Relaxed point defects in Ti5Sn3Al (P63/mcm)

Each is one defect in a periodic cell, named by the atoms that it adds and removes. Nearby atoms may have rearranged, and its site needn't be the most stable one. Unless it was free, the lattice is the bulk crystal's, which may come from another functional.

One interstitial O atom (Al8OSn24Ti40, net moment 0.4 μB), relaxed in r2SCAN with the lattice free:
73
Lattice="-8.2426 -14.379 -0.0021 0.0178 14.3679 -5.5777 -0.0355 -28.7373 -0.0042" pbc="T T T"
Al -4.164 -21.57 -5.578
Ti -8.243 -19.178 -5.56
Al -8.208 -14.353 -5.569
Ti -8.208 -9.605 -5.563
Al -4.098 -7.203 -5.563
Ti -4.085 -16.653 -5.511
Al -0.023 -14.355 -5.55
Ti -4.082 -11.918 -5.534
Ti -4.065 2.395 -5.541
Sn -6.654 -25.994 -4.186
Ti -5.259 -23.53 -4.19
Sn -7.298 -21.576 -4.163
Ti -5.243 -19.621 -4.158
Sn -2.548 -18.752 -4.181
Ti -1.114 -16.304 -4.165
Ti -5.975 -14.407 -4.182
Ti -1.119 -12.371 -4.164
Sn -6.638 -11.628 -4.163
Sn -2.516 -9.9 -4.16
Ti -5.248 -9.157 -4.154
Sn -7.284 -7.202 -4.183
Ti -5.218 -5.254 -4.187
Sn -2.525 -4.38 -4.167
Sn -6.65 -2.812 -4.22
Ti -1.103 -1.919 -4.177
Ti -5.974 -0.04 -4.161
Sn -3.135 0.038 -4.194
Ti -1.104 1.983 -4.179
Sn -2.495 4.463 -4.179
Ti -1.872 7.241 -4.195
Sn -6.672 -17.175 -4.122
Sn -3.139 -14.33 -4.149
Ti -1.886 -7.122 -4.145
Ti -8.264 -33.541 -2.789
Al -8.239 -28.72 -2.78
Ti -4.102 -26.276 -2.807
Ti -8.225 -23.974 -2.782
Al -4.119 -21.569 -2.783
Ti -4.129 -16.739 -2.764
Al -8.237 -14.365 -2.794
Ti -4.084 -11.984 -2.803
Ti -8.203 -9.585 -2.757
Al -4.145 -7.202 -2.768
Ti -0.018 -4.828 -2.759
Ti -4.068 -2.295 -2.833
Ti -6.451 -36.236 -1.388
Sn -5.758 -33.544 -1.388
O -5.302 -31.422 -1.384
Ti -7.077 -30.679 -1.389
Ti -2.271 -28.75 -1.387
Sn -5.073 -28.558 -1.387
Ti -7.181 -26.723 -1.387
Sn -1.586 -25.976 -1.385
Sn -5.713 -24.311 -1.381
Ti -3.027 -23.537 -1.388
Sn -1.013 -21.558 -1.384
Ti -6.338 -21.544 -1.384
Ti -3.027 -19.584 -1.382
Sn -5.728 -18.775 -1.385
Sn -1.577 -17.123 -1.38
Ti -7.123 -16.291 -1.379
Sn -5.044 -14.361 -1.382
Ti -2.214 -14.346 -1.379
Ti -7.117 -12.475 -1.38
Sn -1.607 -11.572 -1.385
Sn -5.679 -10.091 -1.382
Ti -3.021 -9.124 -1.379
Sn -0.909 -7.231 -1.38
Ti -2.903 -5.306 -1.384
Sn -1.588 -2.771 -1.381
Ti -8.241 -38.324 -0.011
Ti -4.129 -16.748 -0.003
Ti -0.018 -4.824 -0.002
